Relaxed structures: Zn0.625Cd0.375Se/MgS0.875Te0.125 on Zn0.75Cd0.25Se(001)

Each layer is strained to the substrate's lattice, and an alloy is one quasirandom cell.

Bulk MgS0.875Te0.125, strained in its (001) plane (MgS0.875Te0.125), relaxed in r2SCAN+rVV10:
{"group": "C2", "cell": {"a": 11.528, "b": 11.528, "c": 11.405, "beta": 90.0}, "sites": [["Mg", "2a", 0, 0.0002, 0], ["Mg", "2a", 0, 0.4789, 0], ["Mg", "2b", 0, 0.0035, 0.5], ["Mg", "2b", 0, 0.5, 0.5], ["Mg", "4c", 0.0005, 0.2477, 0.7452], ["Mg", "4c", 0.0104, 0.7603, 0.7349], ["Mg", "4c", 0.2396, 0.2603, 0.0147], ["Mg", "4c", 0.2402, 0.9907, 0.7321], ["Mg", "4c", 0.2498, 0.2497, 0.5047], ["Mg", "4c", 0.2499, 0.5003, 0.7497], ["S", "4c", 0.1213, 0.124, 0.1296], ["S", "4c", 0.122, 0.1257, 0.6205], ["S", "4c", 0.1243, 0.3706, 0.3806], ["S", "4c", 0.1244, 0.8787, 0.87], ["S", "4c", 0.1252, 0.8797, 0.3794], ["S", "4c", 0.1258, 0.3701, 0.8696], ["S", "4c", 0.129, 0.6244, 0.6197], ["Te", "4c", 0.1283, 0.6267, 0.1292]]}

A superlattice of the two layers (7 Cd, 24 Mg, 21 S, 24 Se, 3 Te and 17 Zn atoms), relaxed in r2SCAN:
96
Lattice="8.1515 0 0 0 8.1515 0 0 0 34.8032" pbc="T T T"
Zn 0 4.093 0.72
Cd 4.09 4.081 0.713
Zn 4.04 8.148 0.735
Zn 0.031 8.13 0.77
Se 6.108 8.144 2.131
Se 1.931 4.082 2.224
Se 6.232 4.079 2.247
Se 2.043 8.144 2.161
Zn 2.007 2.014 3.554
Zn 6.153 1.997 3.583
Zn 2.01 6.136 3.571
Zn 6.148 6.151 3.593
Se 4.061 2.04 4.893
Se 4.061 6.109 4.906
Se 0.027 1.929 5.013
Se 0.024 6.221 5.019
Zn 0.048 0.001 6.539
Cd 3.993 0.004 6.567
Cd 0.06 4.073 6.553
Cd 3.993 4.07 6.57
Se 6.222 0.001 7.954
Se 6.108 4.074 8.101
Se 1.899 0.001 8.194
Se 2.021 4.075 8.338
Zn 1.984 1.996 9.679
Cd 6.166 1.988 9.667
Zn 1.985 6.155 9.679
Cd 6.165 6.163 9.665
Se 3.975 1.913 11.111
Se 3.975 6.238 11.112
Se 0.099 2.04 11.268
Se 0.099 6.11 11.267
Zn 4.05 0.001 12.634
Cd 4.048 4.075 12.608
Zn 0.02 -0.001 12.65
Zn 0.046 4.075 12.676
Se 2.04 0.002 14.048
Se 6.108 0.001 14.023
Se 6.21 4.074 14.124
Se 1.955 4.075 14.199
Zn 2.024 1.978 15.497
Zn 6.135 2.013 15.485
Zn 6.137 6.138 15.48
Zn 2.023 6.175 15.489
Se 0.011 1.969 16.909
Se 4.071 1.986 16.865
Se 0.012 6.184 16.902
Se 4.071 6.165 16.853
Mg 0.17 4.079 18.327
Mg 3.907 4.081 18.304
Mg 4.087 8.144 18.497
Mg 8.148 8.149 18.552
S 2.049 4.084 19.897
Te 6.105 4.089 19.888
S 2.058 8.142 19.913
S 6.101 8.142 19.937
Mg 2.066 2.036 21.298
Mg 2.05 6.115 21.332
Mg 6.092 1.891 21.465
Mg 6.108 6.264 21.501
S 0.043 2.015 22.71
S 4.038 2.014 22.794
S 0.044 6.137 22.791
S 4.039 6.136 22.817
Mg 0.027 0.043 24.139
Mg 0.006 4.035 24.1
Mg 4.056 0.007 24.213
Mg 4.075 4.068 24.172
S 2.008 0.041 25.542
S 6.15 0.045 25.529
S 2.008 4.03 25.529
S 6.149 4.033 25.522
Mg 1.885 6.12 26.816
Mg 6.278 6.111 26.839
Mg 2.036 2.021 26.982
Mg 6.122 2.044 27.011
S 0.025 2.02 28.394
S 4.056 1.997 28.402
S 0.023 6.143 28.385
Te 4.065 6.147 28.412
Mg 0.159 4.082 29.736
Mg 0.009 0.01 29.85
Mg 3.903 3.899 29.911
Mg 4.082 0.169 30.059
S 1.98 0.035 31.346
S 6.181 0.032 31.351
S 1.983 4.048 31.397
Te 6.156 4.052 31.402
Mg 2.011 6.144 32.744
Mg 1.971 2.013 32.808
Mg 6.14 6.305 32.91
Mg 6.166 1.853 32.971
S 4.034 1.901 34.165
S 4.037 6.254 34.15
S 0.036 2.012 34.328
S 0.038 6.139 34.262
